Relaxed structures: Mo(110) on TaN-ended TaN(0001) (ε-TaN structure)

The metal film is strained to fit the substrate, and the learned potential PET-MAD placed it. DFT then relaxed the substrate's upper half and the film's two nearest planes, with the rest of the film rigid.

The substrate's slab alone (27 N and 27 Ta atoms), relaxed in r2SCAN+rVV10:
54
Lattice="5.189 0 0 -2.5945 13.4814 0 0 0 26.9037" pbc="T T F"
Ta 2.595 1.499 5.5
Ta -0.002 2.997 5.5
Ta 0.001 5.993 5.5
Ta 2.592 7.49 5.5
Ta 2.595 10.487 5.5
Ta -0.002 11.984 5.5
Ta 0 0.001 6.877
N 2.028 0.001 6.921
N 4.175 1.757 6.923
N 1.579 2.737 6.92
N -0.566 4.495 6.921
Ta 2.594 4.495 6.877
N 1.58 6.251 6.923
N -1.015 7.231 6.92
Ta 0 8.988 6.877
N 2.028 8.988 6.921
N -1.014 10.745 6.923
N 1.58 11.725 6.92
Ta 2.595 1.498 8.369
Ta 0 2.996 8.369
Ta 0 5.992 8.369
Ta 2.594 7.49 8.369
Ta 2.594 10.486 8.369
Ta 0 11.983 8.369
Ta 5.188 -0.001 9.75
Ta 2.594 4.493 9.75
Ta -0.001 8.987 9.75
N 2.027 -0.001 9.812
N 4.174 1.756 9.811
N 1.579 2.737 9.812
N -0.567 4.493 9.812
N 1.58 6.249 9.811
N -1.015 7.23 9.812
N 2.027 8.987 9.812
N -1.015 10.743 9.811
N 1.579 11.724 9.812
Ta 2.592 1.496 11.384
Ta -0.001 2.995 11.384
Ta -0.002 5.99 11.384
Ta 2.593 7.488 11.384
Ta 2.592 10.484 11.384
Ta -0.001 11.982 11.384
N 4.223 1.67 12.567
N 1.629 2.821 12.568
N -0.668 4.492 12.567
Ta 2.592 4.492 12.567
N 1.628 6.163 12.567
N -0.966 7.314 12.568
Ta -0.002 8.986 12.567
N 1.927 8.986 12.567
N -0.966 10.657 12.567
N 1.629 11.808 12.568
N -0.668 13.479 12.567
Ta 2.592 13.48 12.567

The strained film alone (40 Mo atoms), relaxed in r2SCAN+rVV10:
40
Lattice="5.189 0 0 -2.5945 13.4814 0 0 0 26.9037" pbc="T T F"
Mo 0.164 0.846 14.871
Mo 2.499 2.194 14.871
Mo -0.355 3.542 14.871
Mo 1.98 4.891 14.871
Mo -0.874 6.239 14.871
Mo 1.461 7.587 14.871
Mo -1.393 8.935 14.871
Mo 0.942 10.283 14.871
Mo -1.912 11.631 14.871
Mo 0.423 12.98 14.871
Mo 1.592 0.171 17.002
Mo 3.927 1.519 17.002
Mo 1.073 2.867 17.002
Mo 3.408 4.215 17.002
Mo 0.554 5.564 17.002
Mo 2.889 6.912 17.002
Mo 0.035 8.26 17.002
Mo 2.371 9.608 17.002
Mo -0.484 10.956 17.002
Mo 1.852 12.304 17.002
Mo 0.166 0.846 19.229
Mo 2.501 2.194 19.229
Mo -0.353 3.542 19.229
Mo 1.982 4.89 19.229
Mo -0.872 6.239 19.229
Mo 1.463 7.587 19.229
Mo -1.391 8.935 19.229
Mo 0.944 10.283 19.229
Mo -1.91 11.631 19.229
Mo 0.425 12.979 19.229
Mo 1.593 0.172 21.451
Mo 3.927 1.52 21.451
Mo 1.074 2.868 21.451
Mo 3.409 4.216 21.451
Mo 0.555 5.565 21.451
Mo 2.89 6.913 21.451
Mo 0.036 8.261 21.451
Mo 2.371 9.609 21.451
Mo -0.483 10.957 21.451
Mo 1.852 12.305 21.451
